Relaxed point defects in Cu2SiTe3 (Cc)

Each is one defect in a periodic cell, named by the atoms that it adds and removes. Nearby atoms may have rearranged, and its site needn't be the most stable one. Unless it was free, the lattice is the bulk crystal's, which may come from another functional.

One interstitial H atom (Cu16HSi8Te24, charge +1), loosely relaxed in r2SCAN:
49
Lattice="-5.9384 6.2975 6.878 -5.9384 -6.2975 6.878 8.5154 6.2975 6.8158" pbc="T T T"
Si -1.135 -1.031 3.523
Te -2.413 1.101 4.306
Te 1.212 3.232 4.299
Cu -2.307 -3.029 6.832
Cu -2.376 5.212 6.831
Cu 4.812 5.274 6.797
Si -2.281 1.107 6.945
Cu 1.294 3.204 6.852
Te -3.578 -1.018 7.746
Te 0.13 1.09 7.663
Te -3.533 3.15 7.733
Te 3.695 3.182 7.704
Te 7.257 5.235 7.689
Te 0.055 5.262 7.742
H -3.934 7.406 9.167
Cu 0.03 1.079 10.218
Cu 3.749 3.165 10.248
Cu 3.659 7.385 10.223
Cu -7.116 -3.158 10.282
Cu -7.161 1.089 10.298
Cu -3.45 3.095 10.273
Si -3.43 -1.039 10.388
Si 0.168 5.219 10.386
Cu -3.52 7.371 10.796
Te -8.263 -1.037 11.14
Te -1.025 -1.043 11.116
Te 2.48 1.108 11.084
Te -4.647 5.172 11.129
Te 2.584 5.261 11.097
Te 2.544 9.478 11.13
Te -4.723 1.079 11.189
Te -8.299 3.191 11.16
Te -1.072 3.167 11.157
Te -1.018 7.406 11.214
Si 2.473 1.111 13.7
Cu -1.038 3.216 13.702
Cu -4.708 5.256 13.695
Cu 2.495 5.291 13.651
Cu 2.586 9.505 13.674
Si -4.61 1.11 13.83
Si -0.981 7.421 13.857
Te -9.461 1.099 14.302
Te -2.196 1.108 14.545
Te -5.854 3.172 14.593
Te 1.365 3.203 14.557
Te -2.268 5.266 14.595
Te 1.435 7.41 14.56
Cu -5.785 3.173 17.132
Si -2.167 5.238 17.233

One interstitial H atom (Cu16HSi8Te24, charge -1), loosely relaxed in r2SCAN:
49
Lattice="-5.9384 6.2975 6.878 -5.9384 -6.2975 6.878 8.5154 6.2975 6.8158" pbc="T T T"
Cu -1.211 3.029 3.409
Si -1.196 -0.984 3.513
Te 1.202 3.136 4.306
Te -2.411 1.016 4.387
Cu 1.319 3.19 6.842
Cu 4.85 5.243 6.78
Cu -2.344 5.267 6.801
Si -5.883 -5.225 6.993
Te -3.586 -1.115 7.739
Te 0.228 1.078 7.748
Te 3.724 3.149 7.696
Te -3.565 3.24 7.726
Te 0.073 5.234 7.717
Te 7.297 5.218 7.668
Si -2.277 1.102 7.942
H -2.315 0.999 9.434
Cu 3.784 3.115 10.249
Cu 3.744 7.355 10.201
Cu -7.164 1.044 10.262
Cu 0.149 1.06 10.328
Cu -3.542 3.228 10.298
Cu -3.563 7.365 10.279
Cu 0.144 9.394 10.269
Si -3.484 -1.138 10.372
Si 0.164 5.202 10.374
Te 2.593 5.236 11.042
Te -8.238 -1.1 11.116
Te -1.033 -1.099 11.097
Te -8.268 3.163 11.145
Te -1.094 3.157 11.145
Te 2.556 9.428 11.094
Te -4.725 1.077 11.157
Te 2.56 1.067 11.183
Te -4.72 5.283 11.164
Te -1.111 7.351 11.162
Cu 2.51 5.221 13.6
Cu 2.568 9.455 13.643
Cu -8.25 3.165 13.696
Cu -1.017 3.175 13.692
Cu -4.707 5.225 13.724
Si -4.611 1.088 13.79
Si -0.993 7.377 13.804
Te -2.198 1.068 14.516
Te 1.394 3.143 14.545
Te 1.43 7.347 14.505
Te -9.401 1.07 14.592
Te -5.854 3.135 14.592
Te -2.257 5.226 14.595
Si -2.145 5.203 17.249

One interstitial H atom (Cu16HSi8Te24, atomic moments summing to 0.6 μB), relaxed in r2SCAN:
49
Lattice="-5.9384 6.2975 6.878 -5.9384 -6.2975 6.878 8.5154 6.2975 6.8158" pbc="T T T"
Cu -1.177 3.117 3.411
Si -1.068 -1.036 3.512
Te -2.374 1.057 4.325
Te 1.221 3.225 4.294
Cu -2.329 -3.023 6.85
Cu -2.4 5.213 6.834
Cu 4.789 5.272 6.773
Si -2.34 1.134 6.95
Cu 1.254 3.219 6.85
Te 7.234 5.257 7.559
Te -3.602 -1.002 7.724
Te 0.075 1.113 7.67
Te 3.674 3.183 7.688
Te 0.03 5.276 7.738
Te -3.576 3.174 7.774
H -3.922 7.392 9.172
Cu 0.06 1.066 10.218
Cu 3.781 3.181 10.233
Cu 3.707 7.355 10.218
Cu -7.152 1.107 10.309
Cu -3.425 3.11 10.309
Si -3.414 -1.045 10.381
Si 0.187 5.213 10.394
Cu -3.504 7.369 10.812
Te 2.528 1.111 11.031
Te -1.009 -1.045 11.12
Te 2.601 5.258 11.105
Te 2.599 9.466 11.099
Te -8.227 -1.041 11.153
Te -4.704 1.079 11.181
Te -8.28 3.208 11.183
Te -1.035 3.154 11.163
Te -4.595 5.173 11.225
Te -0.997 7.407 11.207
Si 2.432 1.088 13.648
Cu 2.568 9.511 13.643
Cu -1.073 3.215 13.714
Cu 2.47 5.279 13.651
Si -4.639 1.116 13.824
Cu -4.744 5.276 13.766
Si -0.998 7.419 13.849
Te -9.501 1.103 14.3
Te -2.225 1.093 14.536
Te -5.882 3.17 14.621
Te 1.344 3.181 14.554
Te -2.29 5.272 14.587
Te 1.416 7.415 14.557
Cu -5.752 3.176 17.158
Si -2.123 5.238 17.228
